Relaxed surfaces of BaKSb (F-43m)

Miller indices refer to the conventional cell with roughly a = 8.3 Å. A slab's termination, or an adsorbate's site, needn't be the most stable one. Unless it was free, the lattice is the bulk crystal's, which may come from another functional.

A (110) slab (5 Ba, 5 K and 5 Sb atoms), relaxed in r2SCAN+rVV10:
15
Lattice="5.7949 0 0 0 8.1952 0 0 0 27.3898" pbc="T T F"
K 0 4.09 7.64
Sb 2.897 2.021 8.032
Ba 0 0.248 8.148
Sb 0 6.112 10.733
Ba 2.897 4.053 10.785
K 2.897 8.111 10.87
Sb 2.897 2.005 13.695
K 0 4.074 13.695
Ba 0 8.167 13.695
K 2.897 8.111 16.52
Ba 2.897 4.053 16.605
Sb 0 6.112 16.657
Ba 0 0.248 19.242
Sb 2.897 2.021 19.358
K 0 4.09 19.749

A (211) slab (18 Ba, 18 K and 18 Sb atoms), relaxed in r2SCAN+rVV10 with the first 24 atoms held:
54
Lattice="11.5898 0 0 0 14.1945 0 0 0 30.8555" pbc="T T F"
Ba 2.897 0 12.919
Ba 8.692 0 12.919
K 2.897 7.097 12.919
K 8.692 7.097 12.919
Sb 2.897 10.646 12.919
Sb 8.692 10.646 12.919
K 0 2.366 14.591
K 5.795 2.366 14.591
Sb 0 5.914 14.591
Sb 5.795 5.914 14.591
Ba 0 9.463 14.591
Ba 5.795 9.463 14.591
Sb 2.897 1.183 16.264
Sb 8.692 1.183 16.264
Ba 2.897 4.731 16.264
Ba 8.692 4.731 16.264
K 2.897 11.829 16.264
K 8.692 11.829 16.264
Ba 0 0 17.937
Ba 5.795 0 17.937
K 0 7.097 17.937
K 5.795 7.097 17.937
Sb 0 10.646 17.937
Sb 5.795 10.646 17.937
K 0 6.764 7.597
Ba 0.005 13.603 8.048
Sb 0.001 10.418 8.102
K 3.077 2.441 9.415
K 8.513 2.44 9.413
Sb 2.792 5.88 9.664
Sb 8.796 5.88 9.662
Ba 2.693 9.196 9.668
Ba 8.9 9.196 9.669
Sb 0 1.056 10.989
Ba 5.795 4.875 11.135
Ba 11.588 4.683 11.249
K 5.795 11.996 11.219
Sb 5.795 1.23 11.297
K 0 11.755 11.405
Ba 2.899 9.292 19.286
K 8.694 2.442 19.471
Sb 2.898 5.876 19.605
Ba 8.691 9.609 19.617
K 2.897 2.078 19.832
Sb 8.693 6 19.825
Sb 5.937 1.288 21.131
Sb 11.448 1.288 21.133
Ba 0.039 4.602 21.128
Ba 5.756 4.602 21.127
K 0.147 12.03 21.53
K 5.651 12.029 21.529
Sb 8.694 11.006 22.672
Ba 8.692 0.154 22.77
K 8.693 7.761 23.153

A (110) slab (7 Ba, 7 K and 7 Sb atoms), relaxed in r2SCAN+rVV10 with the first 9 atoms held:
21
Lattice="5.7949 0 0 0 8.1952 0 0 0 33.1846" pbc="T T F"
Ba 0 0 13.695
Sb 2.897 2.049 13.695
K 0 4.098 13.695
K 2.897 0 16.592
Ba 2.897 4.098 16.592
Sb 0 6.146 16.592
Ba 0 0 19.49
Sb 2.897 2.049 19.49
K 0 4.098 19.49
K 0 4.12 7.631
Sb 2.897 2.051 8.031
Ba 0 0.276 8.142
Sb 0 6.143 10.725
Ba 2.897 4.088 10.781
K 2.897 8.145 10.873
K 2.897 8.145 22.312
Ba 2.897 4.088 22.403
Sb 0 6.143 22.46
Ba 0 0.276 25.043
Sb 2.897 2.051 25.153
K 0 4.12 25.553
